Relaxed surfaces of CZr2Sb2 (P-3m1)

Miller indices refer to the conventional cell with roughly a = 3.4 Å, c = 9.5 Å. A slab's termination, or an adsorbate's site, needn't be the most stable one. Unless it was free, the lattice is the bulk crystal's, which may come from another functional.

A (0001) slab (1 C, 2 Sb and 2 Zr atoms), relaxed in r2SCAN:
5
Lattice="3.366 0 0 -1.683 2.9151 0 0 0 22.354" pbc="T T F"
Sb 0 1.943 7.494
Zr 1.683 0.972 9.921
C 0 0 11.177
Zr 0 1.943 12.433
Sb 1.683 0.972 14.86
